Relaxed surfaces of SbIn6As4Te2K (P-4m2)

Miller indices refer to the conventional cell with roughly a = 4.4 Å, c = 23.2 Å. A slab's termination, or an adsorbate's site, needn't be the most stable one. Unless it was free, the lattice is the bulk crystal's, which may come from another functional.

A (001) slab (8 As, 12 In, 2 K, 2 Sb and 4 Te atoms), relaxed in r2SCAN:
28
Lattice="6.2049 0 0 0 6.2049 0 0 0 38.6786" pbc="T T F"
K 0 0 8.47
Te 3.102 0 9.857
Te 0 3.102 9.857
In 1.607 1.607 11.61
In 4.598 4.598 11.61
As 0 0 13.043
As 3.102 3.102 13.175
In 4.686 1.518 14.606
In 1.518 4.686 14.606
As 3.102 0 16.11
As 0 3.102 16.11
In 1.564 1.564 17.616
In 4.641 4.641 17.616
Sb 0 0 19.318
Sb 3.102 3.102 19.36
In 4.667 1.538 21.062
In 1.538 4.667 21.062
As 3.102 0 22.569
As 0 3.102 22.569
In 1.584 1.584 24.073
In 4.621 4.621 24.073
As 0 0 25.503
As 3.102 3.102 25.636
In 4.709 1.496 27.069
In 1.496 4.709 27.069
Te 3.102 0 28.822
Te 0 3.102 28.822
K 3.102 3.102 30.209

A (001) slab (4 As, 6 In, 1 K, 1 Sb and 2 Te atoms), relaxed in r2SCAN with the first 8 atoms held:
14
Lattice="4.3875 0 0 0 4.3875 0 0 0 36.6174" pbc="T T F"
In 2.194 0 12.543
As 2.194 2.194 14.047
In 0 2.194 15.554
Sb 0 0 17.278
In 2.194 0 19.002
As 2.194 2.194 20.509
In 0 2.194 22.013
As 0 0 23.512
Te 2.194 2.194 7.815
In 0 2.194 9.529
As 0 0 11.07
In 2.194 0 24.974
Te 2.194 2.194 26.863
K 0 0 28.287
